Relaxed structures: ScGaS3

Sheets with different numbers of (0001) layers were taken from layered ScGaS3, stacked as in the bulk. Indices refer to the conventional cell of the ordered crystal (P3m1). Each sheet stands free in vacuum, and its atoms and in-plane lattice relaxed.

A sheet of ScGaS3 (P3m1), 2 layers, relaxed in PBE+D3(BJ) (GPAW):
10
Lattice="3.7007 0 0 -1.8503 3.2049 0 0 0 27.9069" pbc="T T F"
S 0 2.137 6.425
Sc 0 0 7.666
S 1.85 1.068 9.235
Ga 1.85 1.068 11.457
S 0 0 12.472
S 0 2.137 15.481
Sc 0 0 16.72
S 1.85 1.068 18.284
Ga 1.85 1.068 20.506
S 0 0 21.525
